Relaxed surfaces of Ti6CN2 (P42/mnm)

Miller indices refer to the conventional cell with roughly a = 5.0 Å, c = 9.2 Å. A slab's termination, or an adsorbate's site, needn't be the most stable one. Unless it was free, the lattice is the bulk crystal's, which may come from another functional.

A (110) slab (6 C, 12 N and 36 Ti atoms), relaxed in r2SCAN:
54
Lattice="7.012 0 0 0 9.1786 0 0 0 24.5559" pbc="T T F"
Ti 0 0 7.496
Ti 0 3.024 7.473
Ti 0 6.154 7.473
C 3.506 0 8.678
N 3.506 3.073 8.738
N 3.506 6.105 8.738
N 0 1.508 8.792
Ti 2.115 1.572 8.754
Ti 4.897 1.572 8.754
C 0 4.589 8.759
Ti 2.127 4.589 8.789
Ti 4.885 4.589 8.789
Ti 2.115 7.606 8.754
Ti 4.897 7.606 8.754
N 0 7.671 8.792
Ti 0 0 10.198
Ti 0 3.028 10.197
Ti 0 6.15 10.197
Ti 3.506 0 10.848
Ti 3.506 3.029 10.87
Ti 3.506 6.15 10.87
C 0 0 12.278
N 3.506 1.504 12.278
Ti 1.427 1.558 12.278
Ti 5.585 1.558 12.278
N 0 3.068 12.278
Ti 1.417 4.589 12.278
C 3.506 4.589 12.278
Ti 5.595 4.589 12.278
N 0 6.111 12.278
Ti 1.427 7.62 12.278
Ti 5.585 7.62 12.278
N 3.506 7.675 12.278
Ti 3.506 0 13.708
Ti 3.506 3.029 13.685
Ti 3.506 6.15 13.685
Ti 0 0 14.358
Ti 0 3.028 14.359
Ti 0 6.15 14.359
N 0 1.508 15.764
Ti 2.115 1.572 15.802
Ti 4.897 1.572 15.802
N 3.506 3.073 15.818
C 0 4.589 15.797
Ti 2.127 4.589 15.767
Ti 4.885 4.589 15.767
N 3.506 6.105 15.818
Ti 2.115 7.606 15.802
Ti 4.897 7.606 15.802
N 0 7.671 15.764
C 3.506 0 15.878
Ti 0 0 17.06
Ti 0 3.024 17.083
Ti 0 6.154 17.083

A (210) slab (10 C, 20 N and 60 Ti atoms), relaxed in r2SCAN with the first 30 atoms held:
90
Lattice="9.1786 0 0 0 11.0869 0 0 0 25.1279" pbc="T T F"
C 0 8.87 10.676
N 3.069 8.87 10.676
N 6.109 8.87 10.676
Ti 0 5.096 10.909
Ti 3.031 5.094 10.916
Ti 6.148 5.094 10.916
Ti 1.558 10.218 11.126
Ti 4.589 10.211 11.123
Ti 7.62 10.218 11.126
N 1.52 1.109 11.785
C 4.589 1.109 11.785
N 7.659 1.109 11.785
Ti 1.558 3.086 12.444
Ti 4.589 3.093 12.446
Ti 7.62 3.086 12.444
Ti 0 8.208 12.66
Ti 3.031 8.21 12.653
Ti 6.148 8.21 12.653
C 0 4.435 12.893
N 3.069 4.435 12.893
N 6.109 4.435 12.893
Ti 0 0.661 13.127
Ti 3.031 0.659 13.134
Ti 6.148 0.659 13.134
Ti 1.558 5.784 13.343
Ti 4.589 5.777 13.341
Ti 7.62 5.784 13.343
N 1.52 7.761 14.002
C 4.589 7.761 14.002
N 7.659 7.761 14.002
N 1.576 10.12 7.747
N 7.603 10.12 7.747
Ti 4.589 1.146 7.776
Ti 1.521 0.893 8.091
Ti 7.658 0.893 8.091
C 0 2.266 8.321
N 3.061 2.278 8.256
N 6.118 2.278 8.256
Ti 0 6.109 8.382
Ti 3.033 6.181 8.374
Ti 6.146 6.181 8.374
Ti 0 9.303 8.533
Ti 3.067 9.475 8.731
Ti 6.112 9.475 8.731
Ti 1.572 3.561 8.855
Ti 4.589 3.568 8.902
Ti 7.607 3.561 8.855
C 4.589 10.96 9.201
N 1.519 5.559 9.547
C 4.589 5.567 9.528
N 7.66 5.559 9.547
Ti 3.085 1.491 10.341
Ti 6.093 1.491 10.341
Ti 1.556 7.506 10.32
Ti 4.589 7.5 10.34
Ti 7.622 7.506 10.32
Ti 0 1.62 10.442
Ti 1.556 9.711 14.772
Ti 4.589 9.728 14.763
Ti 7.622 9.711 14.772
Ti 0 3.85 14.918
Ti 3.03 3.853 14.915
Ti 6.149 3.853 14.915
N 3.064 0.007 15.095
N 6.114 0.007 15.095
C 0 11.083 15.094
Ti 0 7.244 15.341
Ti 3.028 7.244 15.325
Ti 6.15 7.244 15.325
Ti 1.554 1.391 15.518
Ti 4.589 1.389 15.513
Ti 7.624 1.391 15.518
N 1.52 3.38 16.274
C 4.589 3.394 16.296
N 7.658 3.38 16.274
Ti 1.561 5.405 16.982
Ti 4.589 5.43 16.973
Ti 7.618 5.405 16.982
Ti 0 10.716 17.09
Ti 3.075 10.686 17.082
Ti 6.103 10.686 17.082
Ti 0 2.832 17.442
N 3.076 6.795 17.422
N 6.103 6.795 17.422
Ti 3.038 2.799 17.459
Ti 6.141 2.799 17.459
C 0 6.789 17.466
Ti 4.589 8.145 17.511
Ti 1.562 8.133 17.574
Ti 7.617 8.133 17.574

A (101) slab (6 C, 12 N and 36 Ti atoms), relaxed in r2SCAN:
54
Lattice="4.9582 0 0 0 10.4321 0 0 0 26.6755" pbc="T T F"
Ti 1.411 1.886 7.49
Ti 1.068 7.102 7.49
N 2.436 0.25 7.63
Ti 3.929 3.869 7.639
N 0.043 5.466 7.63
Ti 3.508 9.085 7.639
C 2.508 2.897 8.856
Ti 1.392 4.685 8.923
C 4.93 8.113 8.856
Ti 1.087 9.901 8.923
Ti 3.69 1.14 8.981
Ti 3.748 6.357 8.981
Ti 1.102 2.151 10.33
Ti 1.377 7.367 10.33
N 0.017 0.369 10.452
Ti 3.552 3.811 10.512
N 2.463 5.585 10.452
Ti 3.885 9.027 10.512
Ti 1.07 4.801 11.78
Ti 1.409 10.017 11.78
N 0.012 3.029 11.865
N 2.467 8.245 11.865
Ti 3.9 1.255 11.964
Ti 3.538 6.471 11.964
Ti 1.426 2.325 13.245
Ti 1.053 7.541 13.245
C 2.479 0.503 13.338
C 0 5.719 13.338
Ti 3.905 3.897 13.431
Ti 3.532 9.113 13.431
Ti 1.421 4.967 14.712
Ti 1.059 10.183 14.712
N 2.491 3.193 14.81
N 4.946 8.409 14.81
Ti 3.55 1.421 14.896
Ti 3.888 6.637 14.896
N 4.942 0.637 16.223
Ti 1.073 2.411 16.163
N 2.496 5.853 16.223
Ti 1.406 7.628 16.163
Ti 3.581 4.071 16.346
Ti 3.856 9.288 16.346
Ti 1.211 5.082 17.695
Ti 1.268 10.298 17.695
Ti 3.872 1.537 17.752
C 0.029 3.325 17.82
Ti 3.566 6.753 17.752
C 2.451 8.541 17.82
N 2.522 0.756 19.046
Ti 1.45 2.353 19.036
N 4.915 5.972 19.046
Ti 1.029 7.569 19.036
Ti 3.89 4.336 19.186
Ti 3.547 9.552 19.186

A (113) slab (10 C, 20 N and 60 Ti atoms), relaxed in r2SCAN with the first 36 atoms held:
90
Lattice="7.012 0 0 3.506 13.9597 0 0 0 25.3202" pbc="T T F"
Ti 7.012 0.329 10.619
Ti 3.506 4.969 10.593
Ti 7.012 9.598 10.576
Ti 2.084 2.369 10.794
Ti 4.928 2.369 10.794
N 7.012 2.394 10.823
N 3.506 7.034 10.808
Ti 5.59 7.06 10.837
Ti 8.434 7.06 10.837
Ti 4.921 11.694 10.815
C 7.012 11.694 10.815
Ti 9.103 11.694 10.815
Ti 7.012 4.459 11.038
Ti 3.506 9.099 11.011
Ti 7.012 13.79 11.055
C 3.506 3.393 11.968
N 7.012 8.053 11.975
N 3.506 12.693 11.96
Ti 7.012 2.328 12.898
Ti 3.506 6.956 12.881
Ti 7.012 11.647 12.924
Ti 2.084 4.418 13.142
Ti 4.928 4.418 13.142
N 7.012 4.393 13.113
C 3.506 9.052 13.12
Ti 5.597 9.052 13.12
Ti 8.427 9.052 13.12
Ti 4.928 13.687 13.099
N 7.012 13.712 13.128
Ti 9.096 13.687 13.099
Ti 3.506 1.818 13.343
Ti 7.012 6.457 13.317
Ti 3.506 11.148 13.36
C 7.012 0.752 14.273
N 3.506 5.412 14.281
N 7.012 10.052 14.266
N 7.012 4.066 7.677
C 3.506 8.755 7.66
N 7.012 13.369 7.703
C 7.012 0.313 8.388
Ti 3.506 2.997 8.445
N 3.506 4.991 8.404
Ti 7.012 7.66 8.4
N 7.012 9.654 8.387
Ti 3.506 12.246 8.358
Ti 2.079 0.333 8.601
Ti 4.933 0.333 8.601
Ti 1.43 4.976 8.572
Ti 5.582 4.976 8.572
Ti 4.957 9.683 8.635
Ti 9.067 9.683 8.635
Ti 7.012 2.427 8.7
Ti 3.506 7.07 8.693
Ti 7.012 11.711 8.669
N 3.506 1.364 9.67
C 7.012 6.029 9.66
N 3.506 10.686 9.694
Ti 7.012 4.31 15.194
Ti 3.506 9 15.231
Ti 7.012 13.637 15.206
N 3.506 1.739 15.421
Ti 2.094 6.417 15.444
Ti 4.918 6.417 15.444
C 7.012 6.399 15.408
Ti 5.589 11.049 15.436
Ti 8.435 11.049 15.436
N 3.506 11.057 15.423
Ti 1.424 1.772 15.469
Ti 5.588 1.772 15.469
Ti 3.506 3.837 15.634
Ti 7.012 8.515 15.655
Ti 3.506 13.15 15.651
N 7.012 2.768 16.583
N 3.506 7.419 16.578
C 7.012 12.071 16.593
Ti 3.506 1.711 17.477
Ti 7.012 6.395 17.488
Ti 3.506 11.029 17.466
Ti 1.448 3.769 17.627
Ti 5.564 3.769 17.627
Ti 4.973 8.412 17.594
Ti 9.051 8.412 17.594
Ti 5.54 13.069 17.647
Ti 8.484 13.069 17.647
Ti 7.012 1.158 17.818
Ti 7.012 10.461 17.848
C 3.506 3.784 17.868
Ti 3.506 5.843 17.88
N 7.012 8.423 17.864
N 3.506 13.075 17.866

A (103) slab (8 C, 16 N and 48 Ti atoms), relaxed in r2SCAN:
72
Lattice="4.9582 0 0 0 17.4786 0 0 0 24.1077" pbc="T T F"
Ti 4.076 1.394 7.65
Ti 4.03 7.232 7.619
Ti 3.362 10.133 7.65
Ti 3.407 15.971 7.619
Ti 3.448 4.335 7.669
Ti 3.989 13.074 7.669
C 2.385 0.292 8.016
C 0.094 9.031 8.016
N 0.072 3.183 8.088
N 2.444 6.079 8.1
N 2.407 11.923 8.088
N 0.035 14.818 8.1
Ti 1.605 2.067 8.886
Ti 0.914 4.928 8.858
Ti 1.6 7.83 8.881
Ti 0.874 10.806 8.886
Ti 1.565 13.667 8.858
Ti 0.879 16.569 8.881
Ti 3.428 0.168 10.005
Ti 4.005 3.067 10.003
Ti 3.462 6.003 10.021
Ti 4.009 8.908 10.005
Ti 3.433 11.807 10.003
Ti 3.976 14.742 10.021
N 2.484 7.723 10.75
N 4.954 16.463 10.75
N 2.475 1.897 10.759
C 0.031 4.812 10.772
N 0.004 10.636 10.759
C 2.448 13.551 10.772
Ti 0.965 0.669 11.475
Ti 1.522 3.585 11.518
Ti 0.986 6.527 11.537
Ti 1.514 9.409 11.475
Ti 0.957 12.325 11.518
Ti 1.493 15.266 11.537
Ti 3.436 1.835 12.59
Ti 3.993 4.751 12.633
Ti 3.465 7.633 12.57
Ti 4.001 10.574 12.59
Ti 3.444 13.49 12.633
Ti 3.972 16.372 12.57
C 4.927 0.609 13.336
N 2.483 3.524 13.349
C 2.51 9.348 13.336
N 4.954 12.263 13.349
N 0.005 6.436 13.358
N 2.475 15.176 13.358
Ti 0.954 2.353 14.104
Ti 1.53 5.252 14.103
Ti 0.983 8.157 14.087
Ti 1.526 11.092 14.104
Ti 0.949 13.991 14.103
Ti 1.497 16.896 14.087
Ti 4.045 0.493 15.249
Ti 3.353 3.354 15.221
Ti 4.079 6.33 15.226
Ti 3.393 9.232 15.249
Ti 4.084 12.093 15.221
Ti 3.358 15.069 15.226
N 4.886 2.237 16.02
N 4.923 8.081 16.008
N 2.551 10.976 16.02
N 2.514 16.82 16.008
C 2.573 5.128 16.092
C 4.864 13.868 16.092
Ti 1.51 1.086 16.439
Ti 0.969 9.825 16.439
Ti 0.883 4.026 16.458
Ti 1.551 6.928 16.489
Ti 1.596 12.766 16.458
Ti 0.928 15.667 16.489

A (111) slab (8 C, 16 N and 48 Ti atoms), relaxed in r2SCAN with the first 27 atoms held:
72
Lattice="7.012 0 0 3.506 9.8254 0 0 0 28.2944" pbc="T T F"
Ti 3.506 3.748 11.737
N 7.012 0.365 11.967
Ti 7.012 6.819 12.193
Ti 1.415 1.785 12.51
C 3.506 1.785 12.51
Ti 5.597 1.785 12.51
Ti 3.506 6.577 12.826
N 7.012 3.205 13.052
Ti 7.012 9.647 13.282
Ti 5.59 4.616 13.591
Ti 8.434 4.616 13.591
N 3.506 4.652 13.605
Ti 3.506 9.411 13.9
C 7.012 6.072 14.147
Ti 3.506 2.734 14.394
N 3.506 7.492 14.69
Ti 5.59 7.528 14.703
Ti 8.434 7.528 14.703
Ti 7.012 2.497 15.013
N 7.012 8.94 15.242
Ti 3.506 5.567 15.469
Ti 2.091 0.534 15.785
Ti 4.921 0.534 15.785
C 7.012 0.534 15.785
Ti 7.012 5.326 16.101
N 3.506 1.954 16.327
Ti 3.506 8.396 16.557
Ti 7.012 2.045 7.467
C 7.012 8.842 7.798
N 7.012 0.185 8.027
Ti 2.093 0.329 8.238
Ti 4.919 0.329 8.238
Ti 7.012 5.016 8.576
N 3.506 1.694 8.702
Ti 3.506 8.203 8.959
C 7.012 3.081 9.193
Ti 2.118 3.061 9.262
Ti 4.894 3.061 9.262
Ti 7.012 7.865 9.497
N 3.506 4.451 9.763
Ti 7.012 1.104 10.035
Ti 2.098 5.81 10.325
Ti 4.914 5.81 10.325
N 7.012 5.925 10.33
Ti 3.506 0.852 10.666
C 3.506 7.296 10.812
Ti 7.012 3.969 11.124
N 7.012 8.74 11.392
Ti 4.918 8.781 11.385
Ti 9.106 8.781 11.385
Ti 2.094 3.368 16.903
Ti 4.918 3.368 16.903
N 7.012 3.4 16.873
Ti 7.012 8.159 17.175
C 3.506 4.848 17.475
Ti 7.012 1.489 17.639
N 7.012 6.193 17.989
Ti 4.916 6.322 18.015
Ti 9.108 6.322 18.015
Ti 3.506 1.221 18.26
N 3.506 7.702 18.546
Ti 7.012 4.232 18.726
Ti 4.891 9.119 19.035
Ti 9.133 9.119 19.035
C 7.012 9.052 19.093
Ti 3.506 3.979 19.322
N 7.012 0.673 19.612
Ti 7.012 7.12 19.73
Ti 1.445 2.032 19.945
Ti 5.567 2.032 19.945
N 3.506 2.195 20.263
Ti 3.506 0.316 20.788

A (211) slab (10 C, 20 N and 60 Ti atoms), relaxed in r2SCAN with the first 32 atoms held:
90
Lattice="10.4321 0 0 4.7131 10.0352 0 0 0 25.2121" pbc="T T F"
Ti 11.135 5.3 10.677
Ti 1.966 0.798 10.929
Ti 5.919 5.537 11.094
N 7.917 2.406 11.171
N 5.057 7.424 11.171
Ti 14.638 9.314 11.254
Ti 3.367 4.046 11.396
Ti 9.422 9.545 11.661
Ti 8.583 4.278 11.803
N 10.591 1.15 11.885
N 7.732 6.168 11.885
Ti 6.87 8.055 11.963
Ti 6.109 2.758 12.128
Ti 12.086 8.292 12.379
Ti 11.325 2.99 12.535
C 10.432 4.9 12.606
C 7.573 9.917 12.606
Ti 9.539 6.809 12.677
Ti 8.778 1.507 12.833
Ti 4.323 7.041 13.084
Ti 3.562 1.744 13.249
N 2.701 3.631 13.327
N 10.273 8.649 13.327
Ti 12.281 5.521 13.409
Ti 1.01 0.254 13.551
Ti 7.065 5.753 13.816
Ti 6.227 0.485 13.958
N 5.375 2.375 14.041
N 12.948 7.393 14.041
Ti 4.513 4.262 14.119
Ti 8.466 9.001 14.283
Ti 9.729 4.499 14.535
Ti 9.406 7.165 7.483
N 7.878 3.657 7.628
Ti 7.113 5.437 7.598
Ti 8.534 1.825 7.696
Ti 6.019 0.027 7.876
N 4.719 8.874 7.987
C 10.437 2.383 8.17
Ti 12.118 5.959 8.216
C 7.562 7.409 8.229
Ti 0.822 0.513 8.36
Ti 9.629 4.318 8.37
Ti 13.336 8.853 8.436
N 2.684 1.121 8.942
Ti 4.394 4.713 8.879
N 10.31 6.209 9.012
Ti 8.237 9.252 9.03
Ti 1.832 3.027 9.055
Ti 5.675 7.633 9.1
Ti 7.097 3.328 9.521
N 2.532 4.938 9.704
Ti 10.915 8.058 9.736
N 10.063 9.948 9.744
Ti 4.448 1.777 9.791
Ti 8.479 6.478 9.98
Ti 9.766 2.106 10.246
Ti 7.199 0.581 10.434
C 5.217 3.643 10.414
Ti 3.219 6.766 10.48
C 12.807 8.708 10.459
Ti 7.213 3.033 14.732
C 8.058 1.091 14.753
C 5.215 6.156 14.798
Ti 13.666 9.218 14.778
Ti 11.099 7.693 14.966
Ti 1.953 3.321 15.232
Ti 5.985 8.022 15.421
Ti 9.949 1.741 15.476
N 7.9 4.861 15.508
N 5.083 9.886 15.468
Ti 3.335 6.471 15.691
Ti 4.757 2.166 16.112
Ti 2.195 0.547 16.182
N 10.554 3.59 16.2
Ti 8.6 6.772 16.157
Ti 6.038 5.086 16.333
N 7.748 8.678 16.27
Ti 7.528 0.946 16.777
Ti 11.235 5.481 16.842
Ti 9.61 9.286 16.852
C 2.87 2.39 16.983
Ti 8.746 3.84 16.996
C 10.428 7.417 17.042
N 5.713 0.925 17.225
Ti 14.845 9.772 17.336
Ti 12.33 7.974 17.516
Ti 3.32 4.362 17.614
N 12.986 6.142 17.584
Ti 11.458 2.634 17.729

A (210) slab (20 C, 40 N and 120 Ti atoms), relaxed in r2SCAN:
180
Lattice="9.1786 0 0 0 22.1738 0 0 0 25.7869" pbc="T T F"
C 4.589 21.089 8.061
Ti 1.569 0.806 8.179
Ti 7.61 0.806 8.179
Ti 4.589 0.858 8.231
C 0 2.136 8.247
N 1.511 21.069 8.216
N 7.668 21.069 8.216
N 3.064 2.163 8.295
N 6.115 2.163 8.295
Ti 1.564 11.675 8.326
Ti 7.614 11.675 8.326
Ti 0 16.955 8.321
Ti 3.044 16.971 8.299
Ti 6.135 16.971 8.299
Ti 0 6.106 8.401
Ti 3.046 6.137 8.388
Ti 6.132 6.137 8.388
Ti 4.589 11.663 8.403
C 0 13.003 8.392
N 3.075 13 8.447
N 6.104 13 8.447
Ti 0 19.957 8.48
Ti 3.055 19.977 8.475
Ti 6.123 19.977 8.475
Ti 1.55 3.534 8.734
Ti 7.629 3.534 8.734
Ti 4.589 3.53 8.76
Ti 0 9.135 8.811
Ti 3.085 9.156 8.805
Ti 6.094 9.156 8.805
Ti 1.563 14.403 8.813
Ti 4.589 14.383 8.825
Ti 7.615 14.403 8.813
N 1.52 5.512 9.542
C 4.589 5.512 9.546
N 7.659 5.512 9.542
N 1.521 16.417 9.491
C 4.589 16.412 9.487
N 7.658 16.417 9.491
Ti 1.553 18.38 10.304
Ti 4.589 18.393 10.301
Ti 7.626 18.38 10.304
Ti 0 1.743 10.424
Ti 3.029 1.75 10.444
Ti 6.149 1.75 10.444
Ti 1.557 7.435 10.448
Ti 7.621 7.435 10.448
Ti 4.589 7.439 10.468
C 0 19.872 10.519
N 3.066 19.868 10.499
N 6.112 19.868 10.499
Ti 0 12.674 10.557
Ti 3.038 12.674 10.586
Ti 6.14 12.674 10.586
Ti 1.555 21.313 10.643
Ti 7.624 21.313 10.643
Ti 4.589 21.31 10.68
Ti 0 4.913 10.849
C 0 8.842 10.829
N 3.066 8.831 10.82
N 6.113 8.831 10.82
Ti 0 15.928 10.836
Ti 3.031 15.925 10.843
Ti 6.147 15.925 10.843
Ti 3.025 4.913 10.861
Ti 6.153 4.913 10.861
Ti 1.56 10.227 11.029
Ti 7.619 10.227 11.029
Ti 4.589 10.213 11.059
N 1.516 1.08 11.696
C 4.589 1.075 11.717
N 7.663 1.08 11.696
N 1.514 12.14 11.909
C 4.589 12.142 11.949
N 7.664 12.14 11.909
Ti 4.589 3.048 12.549
Ti 1.557 3.042 12.552
Ti 7.622 3.042 12.552
Ti 1.555 14.11 12.628
Ti 4.589 14.127 12.634
Ti 7.623 14.11 12.628
Ti 0 19.461 12.596
Ti 3.02 19.469 12.57
Ti 6.159 19.469 12.57
Ti 0 0.465 12.909
Ti 3.02 0.469 12.932
Ti 6.159 0.469 12.932
C 0 4.435 12.893
N 3.069 4.435 12.893
N 6.109 4.435 12.893
Ti 0 8.405 12.878
Ti 3.02 8.4 12.855
Ti 6.159 8.4 12.855
C 0 15.522 12.893
N 3.064 15.522 12.893
N 6.114 15.522 12.893
Ti 1.557 5.827 13.235
Ti 4.589 5.821 13.238
Ti 7.622 5.827 13.235
Ti 0 11.583 13.191
Ti 3.02 11.575 13.217
Ti 6.159 11.575 13.217
Ti 1.555 16.933 13.159
Ti 4.589 16.916 13.153
Ti 7.623 16.933 13.159
C 4.589 18.901 13.838
N 1.514 18.904 13.878
N 7.664 18.904 13.878
N 1.516 7.789 14.091
C 4.589 7.795 14.07
N 7.663 7.789 14.091
Ti 4.589 20.83 14.728
Ti 1.56 20.816 14.758
Ti 7.619 20.816 14.758
Ti 0 3.957 14.938
Ti 3.025 3.956 14.926
Ti 6.153 3.956 14.926
Ti 3.031 15.119 14.944
Ti 6.147 15.119 14.944
C 0 0.028 14.958
N 3.066 0.038 14.967
N 6.113 0.038 14.967
Ti 0 15.115 14.951
Ti 1.555 9.73 15.144
Ti 4.589 9.734 15.107
Ti 7.624 9.73 15.144
Ti 0 18.369 15.23
Ti 3.038 18.369 15.201
Ti 6.14 18.369 15.201
Ti 1.557 1.434 15.339
Ti 4.589 1.43 15.319
Ti 7.621 1.434 15.339
Ti 3.029 7.12 15.343
Ti 6.149 7.12 15.343
C 0 11.172 15.268
N 3.066 11.176 15.287
N 6.112 11.176 15.287
Ti 0 7.127 15.363
Ti 4.589 12.65 15.486
Ti 1.553 12.663 15.483
Ti 7.626 12.663 15.483
N 1.52 3.358 16.244
C 4.589 3.358 16.241
N 7.659 3.358 16.244
N 1.521 14.627 16.295
C 4.589 14.632 16.299
N 7.658 14.627 16.295
Ti 4.589 5.34 17.027
Ti 1.563 16.64 16.974
Ti 7.615 16.64 16.974
Ti 4.589 16.66 16.961
Ti 0 21.908 16.976
Ti 3.085 21.888 16.982
Ti 6.094 21.888 16.982
Ti 1.55 5.336 17.053
Ti 7.629 5.336 17.053
Ti 0 11.086 17.307
Ti 3.055 11.066 17.312
Ti 6.123 11.066 17.312
N 3.075 18.044 17.34
N 6.104 18.044 17.34
Ti 3.046 2.733 17.399
Ti 6.132 2.733 17.399
Ti 0 2.764 17.385
C 0 18.04 17.395
Ti 4.589 19.38 17.384
C 0 6.733 17.54
N 3.064 6.707 17.492
N 6.115 6.707 17.492
Ti 0 14.088 17.466
Ti 3.044 14.072 17.487
Ti 6.135 14.072 17.487
Ti 1.564 19.368 17.461
Ti 7.614 19.368 17.461
Ti 4.589 8.012 17.556
Ti 1.569 8.063 17.608
Ti 7.61 8.063 17.608
N 1.511 9.974 17.571
N 7.668 9.974 17.571
C 4.589 9.954 17.726
